Relaxed structures from a DFT study of La on Ga's site in GaAl7N8 (Cm)

They can include metastable forms and reference structures, such as a clean host or a free molecule. Learned potentials proposed many of the starting structures, and made any amorphous part.

A periodic cell (Al28Ga3LaN32, charge -4, net moment 2 μB), relaxed in DD-RSH-CAM:
64
Lattice="-5.0094 -6.2314 -5.3961 5.0094 -6.2314 5.3961 -5.0098 -6.2314 5.3975" pbc="T T T"
Al -5.028 -7.888 -2.604
Al -2.604 -6.231 -2.074
N -4.366 -9.431 -1.757
Al -2.479 -9.357 -1.801
N -4.506 -6.23 -1.791
Al -2.479 -3.105 -1.801
Al -7.538 -9.462 -1.733
N -2.01 -6.231 -0.089
La -9.804 -12.46 0.025
N -2.322 -12.462 0.023
N -6.954 -9.363 0.036
Ga -5.045 -9.415 0.024
N -1.904 -9.335 -0.001
Al -0.004 -9.263 0.032
Al -5 -6.23 0.012
Ga -0.065 -6.231 -0.05
Al -0.003 -3.198 0.032
N -1.904 -3.126 -0.001
N -4.399 -7.804 0.835
Al -7.538 -11.098 0.923
Al -2.517 -7.767 0.871
N 0.621 -7.734 0.878
Al -2.517 -4.694 0.871
N 0.621 -4.727 0.878
N -4.342 -10.872 1.011
Al -2.495 -10.855 0.965
N 0.617 -10.485 1.159
N 0.618 -1.976 1.158
Al -4.99 -7.802 2.604
N -1.853 -7.797 2.635
N -1.853 -4.664 2.635
N -6.835 -14.081 2.749
Al -4.989 -14.034 2.73
Al -4.99 -10.889 2.73
N -6.836 -10.844 2.749
Al 0.02 -7.778 2.664
Al 0.02 -4.684 2.664
N -1.919 -14.062 2.778
N -1.919 -10.862 2.778
Al -0.019 -10.805 2.792
N -4.303 -6.23 3.123
N 0.667 -6.231 3.477
N -4.422 -15.609 3.618
N -4.359 -12.462 3.556
Al -2.468 -12.462 3.626
N -4.422 -9.314 3.618
N 0.642 -9.261 3.639
Al 2.507 -6.231 3.558
Al -2.529 -9.23 3.663
Al -2.451 -6.231 3.664
N -1.48 -6.23 5.308
N -1.895 -12.462 5.43
N -1.945 -9.33 5.432
Ga -0.036 -9.277 5.42
Al 0.334 -6.23 5.391
N 0.611 -10.889 6.231
Al -2.509 -14.043 6.293
Al -2.509 -10.882 6.293
Al -2.527 -7.595 6.32
N 0.668 -7.82 6.407
Al 2.514 -7.837 6.361
Al 0.02 -10.89 8.001
N -1.884 -14.02 8.084
N -1.883 -10.904 8.083

A periodic cell (Al28Ga3LaN32, charge -3, net moment 1 μB), relaxed in DD-RSH-CAM:
64
Lattice="-5.0094 -6.2314 -5.3961 5.0094 -6.2314 5.3961 -5.0098 -6.2314 5.3975" pbc="T T T"
Al -5.037 -7.876 -2.599
Al -2.616 -6.231 -2.036
Al -7.527 -9.408 -1.751
Al -2.492 -9.375 -1.773
N -4.526 -6.231 -1.767
N -4.382 -9.42 -1.743
N -2.031 -6.231 -0.065
La -9.694 -12.462 0.029
N -2.197 -12.462 0.032
N -6.98 -9.381 0.04
Ga -5.063 -9.41 0.035
N -1.93 -9.351 0.02
Al -0.029 -9.265 0.045
Ga -0.08 -6.231 -0.036
Al -0.028 -3.196 0.044
N -1.93 -3.11 0.02
Al -2.526 -10.897 0.944
N -4.425 -7.805 0.862
Al -2.54 -7.785 0.866
N 0.605 -7.733 0.892
Al -2.54 -4.676 0.866
N 0.605 -4.729 0.892
Al -7.563 -11.033 1.04
N -4.408 -10.928 0.989
N 0.64 -10.458 1.179
N 0.641 -2.003 1.178
Al -5.004 -7.796 2.633
N -1.857 -7.829 2.633
N -1.857 -4.633 2.633
Al -4.986 -10.888 2.75
Al 0.022 -7.797 2.672
Al 0.022 -4.665 2.672
N -6.828 -14.095 2.8
Al -4.986 -14.037 2.75
N -1.933 -14.047 2.761
N -1.934 -10.878 2.761
N -6.828 -10.83 2.8
Al -0.028 -10.817 2.797
N -4.228 -6.231 3.147
Al -2.395 -6.231 3.486
N 0.6 -6.231 3.542
N -4.41 -15.621 3.633
N -4.368 -12.462 3.571
Al -2.478 -12.462 3.634
N -4.41 -9.304 3.633
Al -2.518 -9.285 3.645
Al 2.518 -9.318 3.623
Al 2.473 -6.231 3.609
N 0.627 -9.273 3.653
N -1.777 -6.232 5.247
N -1.912 -12.462 5.436
Al -0.013 -12.462 5.423
N -1.97 -9.312 5.436
Ga -0.053 -9.283 5.432
Al 0.079 -6.231 5.386
Al -2.525 -14.039 6.303
Al -2.525 -10.885 6.303
N 0.584 -10.889 6.259
Al 2.484 -7.796 6.34
N 0.602 -7.765 6.385
Al -2.553 -7.66 6.436
Al 0.006 -10.897 8.03
N -1.902 -14.005 8.099
N -1.902 -10.92 8.099

A periodic cell (Al28Ga3LaN32, charge -2, net moment 2 μB), relaxed in DD-RSH-CAM:
64
Lattice="-5.0094 -6.2314 -5.3961 5.0094 -6.2314 5.3961 -5.0098 -6.2314 5.3975" pbc="T T T"
Al -5.026 -7.875 -2.608
Al -2.562 -6.231 -1.869
Al -7.537 -9.389 -1.768
N -4.377 -9.414 -1.753
Al -2.491 -9.364 -1.779
N -4.47 -6.231 -1.795
La -9.744 -12.462 0.008
Al -4.959 -12.463 0.014
N -2.207 -12.462 0.019
Ga -5.041 -9.393 0.024
N -6.963 -9.345 0.016
N -1.922 -9.346 0.02
Al -0.019 -9.274 0.05
N -2.006 -6.231 -0.021
Ga -0.051 -6.231 -0.017
Al -0.018 -3.187 0.049
N -1.922 -3.115 0.02
Al -2.537 -10.9 0.932
N -4.415 -7.796 0.86
Al -2.532 -7.791 0.896
N 0.608 -7.743 0.904
Al -2.532 -4.67 0.896
N 0.608 -4.718 0.904
Al -7.525 -10.909 0.976
N -4.424 -10.923 0.986
N 0.681 -10.489 1.168
N 0.683 -1.972 1.167
Al -5.011 -7.796 2.628
Al -5.005 -14.026 2.746
N -1.923 -14.042 2.742
Al -5.005 -10.898 2.745
N -1.923 -10.883 2.742
N -1.863 -7.824 2.663
Al 0.016 -7.796 2.684
Al 0.016 -4.666 2.684
N -1.863 -4.637 2.663
N -6.871 -14.041 2.769
N -6.872 -10.884 2.769
Al -0.017 -10.817 2.789
N -4.248 -6.231 3.151
Al -2.422 -6.23 3.521
N -4.429 -15.609 3.626
N -4.377 -12.462 3.573
Al -2.482 -12.462 3.614
N -4.429 -9.316 3.626
Al -2.528 -9.304 3.628
N 0.633 -9.279 3.644
Al 2.518 -9.329 3.617
N 0.566 -6.231 3.567
Al 2.454 -6.231 3.606
N -1.902 -12.462 5.415
Al -0.002 -12.462 5.406
N -1.954 -9.348 5.412
Ga -0.031 -9.301 5.42
N -1.853 -6.232 5.355
Al -2.521 -14.021 6.299
Al -2.521 -10.903 6.299
N 0.595 -10.897 6.256
Al 2.473 -7.792 6.328
Al -2.514 -7.785 6.373
N 0.586 -7.77 6.383
Al -0.001 -10.898 8.024
N -1.91 -14.011 8.093
N -1.91 -10.914 8.093

A periodic cell (Al28Ga3LaN32, charge +2, net moment 2 μB), relaxed in HSE06:
64
Lattice="-5.0094 -6.2314 -5.3961 5.0094 -6.2314 5.3961 -5.0098 -6.2314 5.3975" pbc="T T T"
Al -5.018 -7.847 -2.55
Al -7.518 -9.36 -1.798
N -4.35 -9.397 -1.804
Al -2.456 -9.365 -1.789
N -4.412 -6.226 -1.841
Al -2.502 -6.223 -1.805
Al -2.474 -3.093 -1.805
Al -5.044 -12.458 0.001
N -1.88 -9.356 0.009
N -6.94 -9.331 -0.015
Ga -5.017 -9.348 -0.005
Al -4.981 -6.221 -0.015
N -1.944 -6.221 -0.01
N -1.885 -3.087 0.007
La 0.028 -0.117 0.063
N -4.451 -10.936 0.932
Al -7.47 -10.845 0.943
N -4.372 -7.773 0.855
Al -2.485 -7.781 0.886
N 0.639 -7.774 0.919
Al -2.492 -4.675 0.896
N 0.648 -4.692 0.925
Al -2.582 -10.805 0.958
N 0.689 -10.69 1.015
N 0.768 -1.97 1.137
Al -4.986 -7.791 2.607
N -1.889 -14.021 2.685
N -6.887 -10.895 2.729
Al -5.008 -10.907 2.726
N -1.888 -10.89 2.692
Al 0.021 -10.838 2.744
N -1.88 -7.807 2.679
Al 0.003 -7.8 2.68
Al 0.004 -4.664 2.687
N -1.873 -4.644 2.681
N -6.873 -14.021 2.752
Al -4.994 -14.011 2.755
N -4.305 -6.224 3.344
Al -2.442 -6.226 3.519
Al 2.411 -6.228 3.478
N -4.405 -15.587 3.6
N -4.361 -12.449 3.564
Al -2.47 -12.449 3.594
N -4.411 -9.32 3.597
Al -2.501 -9.331 3.592
N 0.651 -9.302 3.581
N 0.533 -6.231 3.595
Al -4.979 -15.514 5.412
Ga -5.01 -12.476 5.385
N -1.871 -12.462 5.383
Al -5.016 -9.494 5.365
N -1.922 -9.373 5.377
Ga 0.006 -9.357 5.367
N -2.005 -6.244 5.407
N 2.687 -6.229 5.392
Al -2.483 -14.004 6.278
Al -2.47 -10.922 6.284
N 0.637 -10.912 6.264
N 0.525 -7.759 6.337
Al -2.331 -7.855 6.353
Al 2.387 -7.88 6.357
Al 0.029 -10.883 8.025
N -1.881 -14 8.088
N -1.88 -10.919 8.091

A periodic cell (Al28Ga3LaN32, charge +2, net moment 2 μB), relaxed in DD-RSH-CAM:
64
Lattice="-5.0094 -6.2314 -5.3961 5.0094 -6.2314 5.3961 -5.0098 -6.2314 5.3975" pbc="T T T"
Al -5.019 -7.849 -2.548
Al -7.522 -9.36 -1.798
N -4.352 -9.397 -1.81
Al -2.459 -9.364 -1.785
N -4.411 -6.228 -1.847
Al -2.499 -6.223 -1.804
Al -2.473 -3.092 -1.809
N -7.027 -12.468 0.012
Al -5.053 -12.456 0.004
Ga -5.014 -9.351 -0.006
N -1.88 -9.358 0.011
N -6.94 -9.326 -0.019
Al -4.979 -6.227 -0.016
N -1.943 -6.225 -0.009
N -1.885 -3.088 0.005
La 0.031 -0.099 0.059
N -4.45 -10.939 0.933
Al -7.467 -10.833 0.947
N -4.372 -7.775 0.858
Al -2.486 -7.782 0.889
N 0.639 -7.776 0.923
Al -2.494 -4.68 0.893
N 0.644 -4.689 0.928
Al -2.587 -10.8 0.964
N 0.69 -10.686 1.018
N 0.769 -1.962 1.131
Al -4.982 -7.791 2.61
N -6.877 -14.023 2.75
Al -4.998 -14.011 2.748
N -1.888 -14.021 2.683
N -6.885 -10.895 2.731
Al -5.006 -10.911 2.724
N -1.885 -10.894 2.693
Al 0.023 -10.832 2.747
N -1.879 -7.808 2.68
Al 0.004 -7.799 2.683
Al 0.002 -4.669 2.69
N -1.876 -4.643 2.678
N -4.307 -6.221 3.343
Al -2.443 -6.226 3.515
Al 2.409 -6.226 3.472
N -4.407 -15.585 3.598
N -4.361 -12.453 3.562
Al -2.473 -12.45 3.596
N -4.409 -9.324 3.599
Al -2.497 -9.333 3.594
N 0.654 -9.301 3.584
N 0.536 -6.233 3.602
Al -4.977 -15.511 5.412
Ga -5.006 -12.477 5.386
N -1.869 -12.467 5.382
Al -5.016 -9.496 5.366
N -1.924 -9.378 5.381
Ga 0.006 -9.359 5.37
N 2.688 -6.228 5.391
Al -2.485 -14.006 6.281
Al -2.474 -10.928 6.283
N 0.637 -10.919 6.261
Al -2.323 -7.855 6.349
N 0.53 -7.757 6.333
Al 2.385 -7.885 6.358
Al 0.027 -10.882 8.02
N -1.877 -13.998 8.089
N -1.882 -10.915 8.09
